Relaxed structures: P-6m2 WN(10-12) on F-43m ZnSe(100)

2 cells of WN(10-12) on 2 of ZnSe(100), with [10-1-1] along [001]; the film is strained by −0.8% and −1.2% in the plane and +1.2% along its normal. The learned potential PET-MAD placed the film on the substrate, for up to three pairs of terminations. DFT then relaxed up to 6 Å on each side of the interface, with the rest of the substrate held and the rest of the film rigid, and the same atoms of each slab alone.

The interface (20 N, 14 Se, 20 W and 14 Zn atoms), relaxed in r2SCAN+rVV10:
68
Lattice="3.9914 3.9914 0 -3.9914 3.9914 0 0 0 46.08" pbc="T T F"
Se -0.01 1.993 6.682
Zn -0.003 0.492 8.407
Zn 0 3.499 8.404
Se -1.997 3.993 9.725
Se 1.991 3.994 9.728
Zn -1.974 5.989 11.155
Zn 1.976 5.99 11.156
Se 0 1.996 12.561
Se 0 5.987 12.561
Zn 0 0 13.973
Zn 0 3.991 13.973
Se -1.996 3.991 15.384
Se 1.996 3.991 15.384
Zn -1.996 1.996 16.795
Zn 1.996 1.996 16.795
Se 0 1.996 18.206
Se 0 5.987 18.206
Zn 0 0 19.617
Zn 0 3.991 19.617
Se -1.998 4.032 20.997
Se 1.998 3.957 21.051
Zn -2.018 2.041 22.349
Zn -1.993 5.94 22.516
Se -0.093 1.995 23.835
Se 0.081 5.958 23.864
Zn 3.315 3.952 25.231
Zn 0.522 3.873 25.307
Se -2.109 4.969 26.245
W 2.044 3.231 27.478
W 0.01 5.223 27.615
N 2.072 5.277 28.34
N 0.039 7.255 28.413
W -2.469 4.739 28.686
W -0.487 2.721 28.781
N 1.508 2.717 29.624
N -0.498 4.712 29.556
W 3.003 4.218 29.983
W 1.032 6.233 29.994
N -0.988 2.211 30.812
N -2.976 4.214 30.88
W -1.496 5.697 31.247
W 0.497 3.71 31.25
N 0.492 5.692 32.023
N 2.503 3.717 32.078
W 0.001 1.259 32.495
W -1.956 3.203 32.532
N 0.023 3.226 33.347
N -1.973 5.221 33.347
W 1.524 4.726 33.767
W -0.472 6.722 33.767
N -0.464 0.743 34.598
N -2.46 2.738 34.598
W 1.05 2.257 35.02
W -0.946 4.253 35.02
N 1.046 4.25 35.895
N -0.949 6.245 35.895
W -1.468 1.735 36.233
W -3.464 3.731 36.233
N 0.537 1.744 37.018
N -1.459 3.739 37.018
W 2.064 3.276 37.584
W 0.069 5.272 37.584
N 2.047 5.254 38.215
N 0.051 7.25 38.215
W -0.484 2.727 38.65
W -2.479 4.723 38.65
N 1.319 2.537 39.386
N -0.677 4.532 39.386

The strained slab of P-6m2 WN(10-12) alone (20 N and 20 W atoms), relaxed in r2SCAN+rVV10:
40
Lattice="3.9914 3.9914 0 -3.9914 3.9914 0 0 0 25.6" pbc="T T F"
W 1.938 3.18 6.941
W -0.058 5.175 6.941
N 2.023 5.261 7.618
N 0.028 7.257 7.618
W -0.536 2.701 7.995
W -2.531 4.697 7.995
N 1.42 2.661 8.838
N -0.575 4.657 8.838
W 2.964 4.205 9.248
W 0.968 6.201 9.248
N -1.043 2.194 10.126
N -3.038 4.19 10.126
W 0.449 3.685 10.513
W -1.547 5.681 10.513
N 2.446 3.687 11.302
N 0.45 5.683 11.302
W -0.035 1.208 11.796
W -2.03 3.203 11.796
N -0.029 3.209 12.615
N -2.025 5.204 12.615
W 1.472 4.709 13.035
W -0.524 6.705 13.035
N -0.516 0.725 13.866
N -2.512 2.721 13.866
W 0.998 2.24 14.288
W -0.998 4.236 14.288
N 0.995 4.233 15.163
N -1.001 6.228 15.163
W -1.52 1.718 15.501
W -3.516 3.714 15.501
N 0.485 1.726 16.287
N -1.51 3.722 16.287
W 2.013 3.259 16.853
W 0.017 5.255 16.853
N 1.995 5.237 17.484
N -0.001 7.233 17.484
W -0.535 2.71 17.918
W -2.531 4.706 17.918
N 1.267 2.519 18.654
N -0.728 4.515 18.654

The interface (20 N, 14 Se, 20 W and 14 Zn atoms), relaxed in r2SCAN+rVV10:
68
Lattice="3.9914 3.9914 0 -3.9914 3.9914 0 0 0 44.8" pbc="T T F"
Zn 1.99 2.002 6.847
Se -0.246 1.996 6.971
Se 0.238 5.988 6.966
Zn -0.005 3.993 8.433
Zn 3.988 3.991 8.433
Se -2 4.002 9.862
Se 1.991 3.98 9.861
Zn -1.996 1.996 11.274
Zn 1.996 1.996 11.274
Se 0 1.996 12.685
Se 0 5.987 12.685
Zn 0 0 14.096
Zn 0 3.991 14.096
Se -1.996 3.991 15.507
Se 1.996 3.991 15.507
Zn -1.996 1.996 16.918
Zn 1.996 1.996 16.918
Se 0 1.996 18.329
Se 0 5.987 18.329
Zn 0.067 3.989 19.716
Zn 3.955 3.993 19.755
Se -1.954 3.976 21.063
Se 1.981 3.983 21.221
Zn -2.04 5.873 22.541
Zn -1.982 2.087 22.569
Se -0.013 1.771 23.955
Se -0.03 6.257 24.024
Zn 0.964 3.765 24.84
W 3.37 4.04 26.073
W 1.295 6.006 26.238
N -2.551 4.067 26.938
N -0.604 2.013 27.025
W 0.892 3.482 27.431
W -1.114 5.5 27.368
N 2.894 3.49 28.158
N 0.866 5.483 28.2
W 0.377 1.001 28.599
W -1.617 3.018 28.6
N -1.618 4.999 29.423
N 0.361 2.99 29.483
W 1.874 4.486 29.88
W -0.128 6.483 29.867
N -0.121 0.504 30.677
N -2.119 2.498 30.676
W 1.415 1.999 31.113
W -0.623 4.037 31.125
N 1.398 4.018 31.963
N -0.598 6.013 31.963
W -1.093 1.527 32.383
W -3.089 3.522 32.383
N 0.91 1.534 33.214
N -1.085 3.53 33.214
W 2.425 3.049 33.636
W 0.429 5.045 33.636
N 2.421 5.042 34.511
N 0.425 7.037 34.511
W -0.094 2.527 34.849
W -2.09 4.523 34.849
N 1.912 2.535 35.635
N -0.084 4.531 35.635
W 3.439 4.068 36.201
W 1.443 6.064 36.201
N -0.57 2.055 36.832
N -2.566 4.051 36.832
W 0.891 3.519 37.266
W -1.105 5.515 37.266
N 2.694 3.328 38.002
N 0.698 5.324 38.002
